Relaxed surfaces of Ag3AsS4 (Pmn21)

Miller indices refer to the conventional cell with roughly a = 7.8 Å, b = 7.0 Å, c = 6.6 Å. A slab's termination, or an adsorbate's site, needn't be the most stable one. Unless it was free, the lattice is the bulk crystal's, which may come from another functional.

A (111) slab (18 Ag, 6 As and 24 S atoms), relaxed in r2SCAN+rVV10 with the first 21 atoms held:
48
Lattice="9.5529 0 0 4.3294 9.0297 0 0 0 26.7901" pbc="T T F"
S 4.332 2.009 11.106
Ag 5.595 6.258 11.231
Ag 9.954 6.999 11.243
S 5.845 8.88 11.245
Ag 3.181 4.205 11.505
S 7.95 5.827 12.231
S 11.859 8.281 12.213
As 8.368 3.674 12.362
S 10.492 3.384 12.83
Ag 5.625 0.691 12.929
S 4.332 5.54 13.293
Ag 1.266 1.031 13.587
S 6.964 2.791 13.787
As 12.606 7.195 13.967
Ag 8.872 7.029 14.233
S 3.621 0.328 14.418
S 4.332 8.535 15.149
Ag 10.819 3.754 15.274
Ag 5.625 4.494 15.285
S 11.069 6.376 15.288
Ag 8.405 1.7 15.548
Ag 0.553 0.222 7.827
S 2.43 1.649 8.149
S 12.29 8.281 8.144
As 3.165 6.087 8.159
S 5.31 5.917 8.784
S 8.744 8.005 9.224
Ag 10.341 3.051 9.396
Ag 5.549 3.71 9.768
S 11.333 5.367 9.785
As 3.184 0.531 9.905
Ag 8.765 0.432 10.277
S 8.008 2.854 10.339
S 3.68 3.337 16.333
S 7.507 5.846 16.262
As 3.996 1.148 16.408
S 6.025 0.508 16.903
S 9.601 2.962 17.334
Ag 5.045 7.749 17.376
Ag 11.98 6.593 17.553
S 2.517 0.497 17.914
As 8.493 4.758 17.9
Ag 4.723 4.712 18.135
Ag 6.494 2.318 18.311
Ag 8.381 7.819 18.584
S 9.931 6.041 18.973
S 4.034 6.74 19.296
S 7.021 4.305 19.461

A (112) slab (48 Ag, 16 As and 64 S atoms), relaxed in r2SCAN+rVV10 with the first 48 atoms held:
128
Lattice="12.2548 0 0 1.4721 20.8115 0 0 0 25.3383" pbc="T T F"
S 6.48 8.401 10.518
S 7.216 18.807 10.518
S 12.582 6.07 10.882
S 13.318 16.476 10.882
Ag 12.179 3.616 11.224
Ag 12.915 14.022 11.224
Ag 1.426 10.147 11.31
Ag 2.162 20.553 11.31
Ag 6.492 0.148 11.528
S 11.193 10.167 11.468
Ag 7.228 10.554 11.528
S 11.929 20.573 11.468
Ag 5.339 4.505 11.702
Ag 6.075 14.911 11.702
S 4.757 2.064 11.755
S 5.493 12.469 11.755
S 3.626 6.296 12.177
S 4.362 16.702 12.177
S 9.981 3.191 12.361
S 10.717 13.597 12.361
S 9.23 6.95 12.528
Ag 11.675 7.927 12.45
S 9.966 17.356 12.528
Ag 12.411 18.333 12.45
Ag 5.222 8.334 12.669
Ag 5.958 18.739 12.669
S 3.286 10.027 13.01
S 4.022 20.432 13.01
As 9.875 1.12 13.089
As 10.611 11.526 13.089
S 1.672 3.079 13.252
S 2.408 13.484 13.252
As 3.328 1.644 13.371
As 4.064 12.05 13.371
S 7.774 0.748 13.616
S 8.51 11.154 13.616
Ag 8.873 4.825 14.044
Ag 8.107 8.699 13.959
Ag 9.609 15.231 14.044
Ag 8.843 19.105 13.959
S 6.385 4.845 14.202
S 7.121 15.251 14.202
Ag 2.42 5.232 14.263
Ag 3.156 15.637 14.263
Ag 1.267 9.589 14.437
Ag 2.003 19.994 14.437
S 0.685 7.147 14.489
S 1.421 17.553 14.489
S 10.942 0.259 7.197
As 12.226 2.11 7.57
S 12.033 10.331 7.586
S 10.517 3.539 7.739
S 4.324 1.174 7.753
S 5.095 11.406 7.819
As 12.965 12.261 7.78
S 11.291 13.767 7.805
As 6.125 2.332 8.095
As 6.843 12.639 8.118
Ag 1.553 19.618 8.397
S 2.986 5.107 8.71
S 3.716 15.453 8.69
S 9.484 7.499 8.914
Ag 6.102 15.226 8.946
S 10.269 17.904 8.932
Ag 5.363 4.874 8.966
Ag 11.094 5.481 9.014
Ag 11.777 15.796 9.017
Ag 10.134 9.938 9.067
Ag 5.525 19.988 9.073
Ag 10.91 20.38 9.051
Ag 4.542 9.459 9.189
S 7.482 1.324 9.431
S 2.344 8.494 9.508
S 8.268 11.695 9.453
Ag 3.279 2.63 9.599
Ag 4.12 12.985 9.565
S 0.875 1.848 9.694
S 3.389 18.868 9.651
S 1.738 12.256 9.841
Ag 9.359 3.087 9.891
Ag 10.041 13.504 9.924
S 8.156 15.355 10.241
S 7.429 4.94 10.256
As 2.422 6.486 10.333
As 3.17 16.774 10.355
As 8.197 7.005 10.571
As 8.951 17.413 10.569
S 11.039 0.932 14.913
S 11.843 11.397 14.884
S 6.63 18.638 15.143
S 4.484 1.536 15.237
S 5.87 8.209 15.182
S 5.21 11.925 15.234
Ag 7.562 13.027 15.338
Ag 6.885 2.628 15.357
Ag 0.29 3.107 15.423
Ag 1.133 13.577 15.471
S 10.73 4.832 15.8
S 11.487 15.194 15.818
As 5.705 6.082 15.882
As 6.62 16.526 15.922
S 10.121 8.514 16.039
Ag 4.12 9.711 16.031
Ag 4.87 20.095 16.022
S 10.444 18.493 16.081
As 11.58 6.872 16.201
As 12.225 17.274 16.182
S 3.608 5.689 16.436
S 4.474 16.114 16.425
Ag 9.176 0.066 16.488
Ag 3.127 3.28 16.521
Ag 10.025 11.637 16.455
Ag 3.944 13.723 16.551
S 2.726 20.744 16.946
Ag 8.693 4.213 17.019
S 1.978 10.377 16.965
Ag 9.454 14.435 17.007
Ag 8.462 7.223 17.055
Ag 3.221 18.165 17.123
Ag 2.48 7.843 17.184
S 8.026 1.92 17.398
S 1.298 1.933 17.467
S 2.098 12.375 17.497
S 7.866 16.356 17.61
S 8.201 12.472 17.67
S 6.736 5.803 17.784
S 12.636 6.814 18.044
S 13.29 17.41 18.019

A (103) slab (30 Ag, 10 As and 40 S atoms), relaxed in r2SCAN+rVV10 with the first 30 atoms held:
80
Lattice="7.064 0 0 0 23.9091 0 0 0 24.7177" pbc="T T F"
As 5.662 3.637 10.749
As 1.402 15.592 10.749
S 1.312 7.611 10.788
S 5.752 19.566 10.788
Ag 2.048 5.139 11.324
Ag 5.916 7.46 11.329
Ag 5.016 17.094 11.324
Ag 1.148 19.415 11.329
S 4.515 9.506 11.724
S 2.549 21.46 11.724
S 0.539 11.305 11.829
S 6.525 23.26 11.829
Ag 2.048 9.448 12.527
Ag 5.016 21.403 12.527
S 2.549 0.945 12.671
S 4.515 12.899 12.671
As 5.662 11.03 12.814
As 1.402 22.985 12.814
S 5.752 3.05 12.853
S 1.312 15.004 12.853
Ag 5.016 0.578 13.388
Ag 1.148 2.899 13.394
Ag 2.048 12.532 13.388
Ag 5.916 14.853 13.394
S 2.549 4.944 13.788
S 4.515 16.899 13.788
S 6.525 6.744 13.893
S 0.539 18.699 13.893
Ag 5.016 4.887 14.592
Ag 2.048 16.841 14.592
S 2.462 7.176 7.467
S 4.602 19.13 7.467
S 6.411 8.797 7.918
S 0.653 20.751 7.918
S 1.501 0.42 8.111
S 5.563 12.374 8.111
Ag 1.342 5.338 8.523
Ag 5.722 17.293 8.523
Ag 4.738 7.177 8.616
Ag 2.326 19.132 8.616
As 1.366 8.577 8.78
S 2.401 10.475 8.778
As 5.698 20.532 8.78
S 4.663 22.43 8.778
Ag 6.338 0.398 8.962
Ag 0.726 12.353 8.962
Ag 5.021 10.409 9.396
Ag 2.043 22.364 9.396
S 4.613 2.171 9.513
S 2.451 14.126 9.513
S 0.683 3.547 9.951
S 6.381 15.501 9.951
Ag 2.297 1.231 10.216
Ag 4.767 13.186 10.216
S 4.539 5.529 10.546
S 2.525 17.484 10.546
S 2.415 8.385 14.84
S 4.649 20.339 14.84
Ag 4.789 8.058 14.883
Ag 2.275 20.013 14.883
As 1.364 6.418 14.969
S 5.717 10.52 14.97
As 5.7 18.373 14.969
S 1.347 22.474 14.97
Ag 1.125 10.451 15.282
Ag 5.939 22.406 15.282
S 4.583 0.448 15.936
Ag 2.21 0.818 15.939
S 0.306 2.285 15.882
S 2.481 12.402 15.936
Ag 4.854 12.772 15.939
S 6.758 14.239 15.882
Ag 2.252 3.508 16.682
Ag 4.812 15.463 16.682
S 4.624 3.911 16.905
S 2.44 15.866 16.905
S 1.237 5.844 16.995
S 5.827 17.799 16.995
As 5.637 1.975 17.298
As 1.427 13.93 17.298

A (012) slab (24 Ag, 8 As and 32 S atoms), relaxed in r2SCAN+rVV10 with the first 24 atoms held:
64
Lattice="7.676 0 0 0 15.5229 0 0 0 25.6626" pbc="T T F"
Ag 2.237 4.718 11.063
Ag 5.439 4.718 11.063
S 2.076 2.146 11.366
S 5.6 2.146 11.366
S 3.838 8.619 11.523
S 0 7.919 11.851
Ag 0 0.942 12.102
Ag 1.601 9.779 12.292
Ag 6.075 9.779 12.292
S 3.838 14.7 12.297
As 3.838 1.367 12.424
S 0 13.993 12.609
Ag 3.838 6.613 13.053
S 1.762 5.268 13.478
S 5.914 5.268 13.478
As 0 6.577 13.586
Ag 2.237 13.812 13.989
Ag 5.439 13.812 13.989
S 2.076 11.24 14.293
S 5.6 11.24 14.293
S 3.838 2.19 14.449
S 0 1.49 14.777
Ag 1.601 3.35 15.219
Ag 6.075 3.35 15.219
S 1.726 2.354 7.436
S 5.95 2.354 7.436
As 0 3.66 7.726
Ag 3.838 3.428 7.89
S 3.838 15.043 7.87
S 2.065 8.113 8.214
S 5.611 8.113 8.214
S 0 14.794 9.09
Ag 2.3 0.693 9.305
Ag 5.376 0.693 9.305
Ag 1.52 10.139 9.261
Ag 6.156 10.139 9.261
S 3.838 5.47 9.401
Ag 0 7.1 9.352
As 3.838 7.662 9.46
S 0 4.588 9.735
Ag 3.838 13.669 9.876
S 1.854 12.047 10.561
S 5.822 12.047 10.561
As 0 13.269 10.584
S 3.838 8.347 15.227
As 3.838 10.54 15.391
S 0 7.701 15.461
Ag 0 10.332 15.537
Ag 2.285 6.892 16.424
Ag 5.391 6.892 16.424
S 1.852 14.49 16.378
S 5.824 14.49 16.378
Ag 3.838 0.723 16.516
As 0 0.211 16.579
S 2.1 4.674 17.311
S 5.576 4.674 17.311
S 3.838 11.441 17.374
Ag 1.379 12.301 17.372
Ag 6.297 12.301 17.372
Ag 0 3.482 17.778
S 0 10.486 18.042
S 0 1.127 18.484
S 3.838 1.89 18.659
As 3.838 4.027 18.718

A (102) slab (24 Ag, 8 As and 32 S atoms), relaxed in r2SCAN+rVV10 with the first 29 atoms held:
64
Lattice="7.064 0 0 0 16.6445 0 0 0 28.0656" pbc="T T F"
Ag 1.148 11.958 11.004
As 5.662 3.455 11.437
S 4.515 5.327 11.527
S 2.549 13.939 11.649
S 1.312 7.393 11.968
S 6.525 15.712 11.976
Ag 2.048 4.874 12.193
Ag 5.016 13.782 12.439
Ag 5.916 7.176 12.487
As 1.402 15.317 12.92
S 2.549 0.544 13.01
S 4.515 9.157 13.132
S 5.752 2.611 13.451
S 0.539 10.93 13.459
Ag 5.016 0.092 13.676
Ag 2.048 9 13.921
Ag 1.148 2.394 13.969
As 5.662 10.535 14.403
S 4.515 12.407 14.493
S 2.549 4.375 14.615
S 6.525 6.148 14.942
S 1.312 14.473 14.934
Ag 2.048 11.954 15.159
Ag 5.016 4.218 15.404
Ag 5.916 14.256 15.452
As 1.402 5.752 15.886
S 2.549 7.624 15.976
S 4.515 16.237 16.097
S 5.752 9.691 16.417
S 4.601 11.5 7.234
S 0.542 13.329 7.585
Ag 2.232 11.59 8.117
As 5.599 12.926 8.432
S 4.503 14.855 8.36
S 2.536 6.799 8.656
S 6.58 8.579 8.97
Ag 2.18 14.228 9.163
Ag 4.81 7.046 9.611
As 1.459 8.151 9.878
Ag 5.217 16.542 9.898
S 4.501 2.199 10.07
S 2.545 10.069 10.143
S 0.528 3.806 10.476
Ag 5.063 9.761 10.594
S 5.752 12.22 10.55
Ag 2.208 2.176 11.125
Ag 4.882 7.33 16.161
S 0.568 0.997 16.481
Ag 1.134 9.554 16.679
Ag 2.196 15.659 17.084
As 5.638 0.924 17.414
Ag 1.919 2.776 17.376
S 4.47 2.832 17.487
S 2.566 11.307 17.68
Ag 4.906 11.848 17.731
S 6.82 13.319 17.77
Ag 6.374 4.152 17.961
S 1.433 5.174 18.039
Ag 5.004 14.475 18.99
As 1.375 12.537 19.102
S 2.576 14.472 19.369
S 5.617 0.354 19.53
Ag 0.624 15.835 19.5
S 0.789 11.645 20.843

A (102) slab (36 Ag, 12 As and 48 S atoms), relaxed in r2SCAN+rVV10 with the first 33 atoms held:
96
Lattice="7.064 0 0 0 16.6445 0 0 0 33.9972" pbc="T T F"
Ag 1.148 2.394 13.969
As 5.662 10.535 14.403
S 4.515 12.407 14.493
S 2.549 4.375 14.615
S 6.525 6.148 14.942
S 1.312 14.473 14.934
Ag 2.048 11.954 15.159
Ag 5.016 4.218 15.404
Ag 5.916 14.256 15.452
As 1.402 5.752 15.886
S 2.549 7.624 15.976
S 4.515 16.237 16.097
S 0.539 1.365 16.425
S 5.752 9.691 16.417
Ag 5.016 7.172 16.642
Ag 1.148 9.474 16.935
Ag 2.048 16.08 16.887
As 5.662 0.97 17.368
S 4.515 2.842 17.459
S 2.549 11.455 17.58
S 1.312 4.908 17.9
S 6.525 13.227 17.908
Ag 2.048 2.389 18.125
Ag 5.916 4.691 18.418
Ag 5.016 11.298 18.37
As 1.402 12.832 18.851
S 2.549 14.704 18.942
S 4.515 6.672 19.063
S 5.752 0.126 19.383
S 0.539 8.445 19.391
Ag 5.016 14.251 19.608
Ag 2.048 6.515 19.853
Ag 1.148 16.554 19.901
S 4.61 11.436 7.273
S 0.538 13.301 7.6
Ag 2.238 11.558 8.104
S 4.48 14.806 8.353
As 5.596 12.899 8.452
S 2.522 6.689 8.739
S 6.589 8.504 8.985
Ag 2.162 14.171 9.218
Ag 4.813 6.978 9.644
As 1.454 8.075 9.931
Ag 5.178 16.511 9.884
S 4.456 2.164 10.065
S 2.559 9.998 10.107
S 0.502 3.731 10.459
Ag 5.086 9.733 10.567
S 5.747 12.206 10.567
Ag 1.141 11.851 10.961
Ag 2.193 2.155 11.199
As 5.642 3.391 11.432
S 4.515 5.272 11.59
S 2.565 13.901 11.685
S 6.577 15.735 11.936
S 1.266 7.361 12.039
Ag 2 4.929 12.108
Ag 5.866 7.186 12.435
Ag 5.028 13.835 12.433
As 1.442 15.312 12.904
S 2.598 0.531 13.074
S 4.535 9.194 13.107
S 5.75 2.56 13.485
S 0.547 10.925 13.489
Ag 5.054 0.044 13.643
Ag 2.098 8.988 13.851
As 5.654 8.066 20.312
S 4.44 9.896 20.417
S 2.547 1.907 20.601
S 6.627 3.502 20.748
S 1.224 11.963 20.868
Ag 5.786 11.891 21.144
Ag 1.981 9.482 21.218
Ag 4.988 1.689 21.275
As 1.45 3.343 21.848
Ag 4.951 4.872 21.769
S 2.555 5.233 21.985
S 4.367 13.748 22.082
S 5.694 7.257 22.388
S 0.501 15.168 22.409
Ag 1.05 7.082 22.667
Ag 2.043 13.196 23.057
Ag 1.835 0.326 23.283
S 4.393 0.397 23.423
As 5.544 15.103 23.364
Ag 4.79 9.453 23.629
S 6.724 10.907 23.566
S 2.47 8.821 23.698
Ag 6.315 1.709 23.845
S 1.374 2.739 23.978
Ag 4.889 12.042 24.85
As 1.185 10.113 24.996
S 2.449 11.988 25.335
Ag 0.515 13.378 25.493
S 5.499 14.518 25.495
S 0.435 9.23 26.682

A (013) slab (36 Ag, 12 As and 48 S atoms), relaxed in r2SCAN+rVV10 with the first 36 atoms held:
96
Lattice="7.676 0 0 0 22.1464 0 0 0 26.4752" pbc="T T F"
Ag 0 1.026 10.63
As 3.838 1.405 11.005
S 3.838 8.713 11.07
S 0 7.976 11.303
Ag 1.601 9.761 11.986
Ag 6.075 9.761 11.986
S 2.076 17.704 12.111
S 5.6 17.704 12.111
Ag 2.237 20.294 12.15
Ag 5.439 20.294 12.15
Ag 3.838 6.522 12.322
S 1.762 5.132 12.566
S 5.914 5.132 12.566
S 3.838 14.638 12.641
Ag 0 16.413 12.681
As 0 6.416 12.845
S 0 13.896 12.857
S 3.838 1.953 13.121
As 3.838 16.792 13.057
S 0 1.216 13.354
Ag 1.601 3.001 14.037
Ag 6.075 3.001 14.037
S 2.076 10.945 14.162
S 5.6 10.945 14.162
Ag 2.237 13.534 14.201
Ag 5.439 13.534 14.201
Ag 3.838 21.909 14.373
S 1.762 20.519 14.617
S 5.914 20.519 14.617
S 3.838 7.878 14.693
Ag 0 9.653 14.732
S 0 7.136 14.909
As 0 21.803 14.896
As 3.838 10.032 15.108
S 3.838 17.34 15.173
S 0 16.603 15.405
S 0 21.345 7.123
S 2.083 8.344 7.846
S 5.593 8.344 7.846
S 0 4.66 8.198
Ag 1.497 0.685 8.278
Ag 6.179 0.685 8.278
S 1.728 18.493 8.252
S 5.948 18.493 8.252
S 3.838 15.415 8.373
Ag 0 7.109 8.678
As 0 19.721 8.691
Ag 3.838 19.554 8.792
As 3.838 7.743 9.049
Ag 1.529 10.302 9.06
Ag 6.147 10.302 9.06
S 3.838 5.585 9.241
S 0 15.162 9.515
Ag 2.34 16.472 9.921
Ag 5.336 16.472 9.921
S 2.109 2.298 9.959
S 5.567 2.298 9.959
Ag 3.838 13.609 9.967
Ag 1.444 4.904 10.089
Ag 6.232 4.904 10.089
S 1.82 12.136 10.52
S 5.856 12.136 10.52
S 3.838 21.369 10.582
As 0 13.401 10.748
S 0 20.572 10.74
S 2.095 4.242 16.188
S 5.581 4.242 16.188
Ag 1.678 18.293 16.2
Ag 5.998 18.293 16.2
Ag 2.181 6.864 16.355
Ag 5.495 6.864 16.355
S 3.838 1.256 16.568
Ag 0 2.964 16.591
S 1.87 13.957 16.657
S 5.806 13.957 16.657
S 0 0.449 16.962
As 0 15.123 17.038
Ag 3.838 15.695 17.114
S 3.838 10.598 17.243
As 3.838 3.385 17.299
Ag 1.431 11.667 17.303
Ag 6.245 11.667 17.303
S 0 9.736 17.381
Ag 2.41 21.744 17.62
Ag 5.266 21.744 17.62
Ag 3.838 8.257 18.359
S 2.095 19.479 18.364
S 5.581 19.479 18.364
Ag 0 18.207 18.66
S 1.711 7.086 18.794
S 5.965 7.086 18.794
S 0 15.77 19.047
S 3.838 3.696 19.316
As 0 8.453 19.273
S 3.838 16.579 19.379
As 3.838 18.696 19.691

A (013) slab (36 Ag, 12 As and 48 S atoms), relaxed in r2SCAN+rVV10 with the first 38 atoms held:
96
Lattice="7.676 0 0 0 22.1464 0 0 0 26.5827" pbc="T T F"
Ag 1.601 3.001 11.178
Ag 6.075 3.001 11.178
S 2.076 10.945 11.303
S 5.6 10.945 11.303
Ag 2.237 13.534 11.342
Ag 5.439 13.534 11.342
Ag 3.838 21.909 11.514
S 3.838 7.878 11.833
S 1.762 20.519 11.757
S 5.914 20.519 11.757
Ag 0 9.653 11.873
S 0 7.136 12.049
As 0 21.803 12.037
As 3.838 10.032 12.248
S 3.838 17.34 12.313
S 0 16.603 12.546
Ag 1.601 18.388 13.229
Ag 6.075 18.388 13.229
S 2.076 4.185 13.354
S 5.6 4.185 13.354
Ag 2.237 6.774 13.393
Ag 5.439 6.774 13.393
Ag 3.838 15.149 13.565
S 1.762 13.759 13.809
S 5.914 13.759 13.809
S 3.838 1.119 13.884
Ag 0 2.894 13.924
S 0 0.377 14.1
As 0 15.043 14.088
As 3.838 3.273 14.3
S 3.838 10.581 14.364
S 0 9.843 14.597
Ag 1.601 11.628 15.28
Ag 6.075 11.628 15.28
Ag 2.237 0.015 15.444
Ag 5.439 0.015 15.444
S 2.076 19.572 15.405
S 5.6 19.572 15.405
S 2.051 1.527 7.047
S 5.625 1.527 7.047
S 0 20.005 7.425
S 3.838 8.776 7.52
S 1.747 11.702 7.529
S 5.929 11.702 7.529
Ag 0 0.236 7.993
As 0 12.911 7.989
As 3.838 0.921 8.205
Ag 3.838 12.787 8.152
Ag 1.548 3.512 8.257
Ag 6.128 3.512 8.257
S 3.838 20.923 8.433
S 0 8.356 8.686
Ag 2.292 9.733 9.086
Ag 5.384 9.733 9.086
S 2.053 17.545 9.118
S 5.623 17.545 9.118
Ag 3.838 7.087 9.28
Ag 1.476 20.092 9.302
Ag 6.2 20.092 9.302
S 1.838 5.391 9.679
S 5.838 5.391 9.679
S 3.838 14.641 9.848
As 0 6.618 9.936
Ag 0 16.336 9.907
S 0 13.765 10.019
As 3.838 16.861 10.146
S 3.838 1.948 10.182
S 0 1.226 10.479
S 1.852 7.163 15.85
S 5.824 7.163 15.85
S 3.838 16.591 15.909
S 0 15.861 16.125
As 0 8.356 16.223
Ag 3.838 8.887 16.238
S 3.838 3.824 16.433
As 3.838 18.734 16.4
Ag 1.416 4.87 16.52
Ag 6.26 4.87 16.52
Ag 0 18.457 16.476
S 0 2.883 16.638
Ag 2.317 14.98 16.924
Ag 5.359 14.98 16.924
Ag 3.838 1.535 17.454
S 2.106 12.667 17.532
S 5.57 12.667 17.532
Ag 0 11.44 17.835
S 1.755 0.285 17.961
S 5.921 0.285 17.961
S 0 9.006 18.233
As 0 1.628 18.502
S 3.838 9.741 18.52
S 3.838 19.29 18.506
Ag 1.379 20.102 18.612
Ag 6.297 20.102 18.612
As 3.838 11.856 18.85
S 0 18.204 18.993
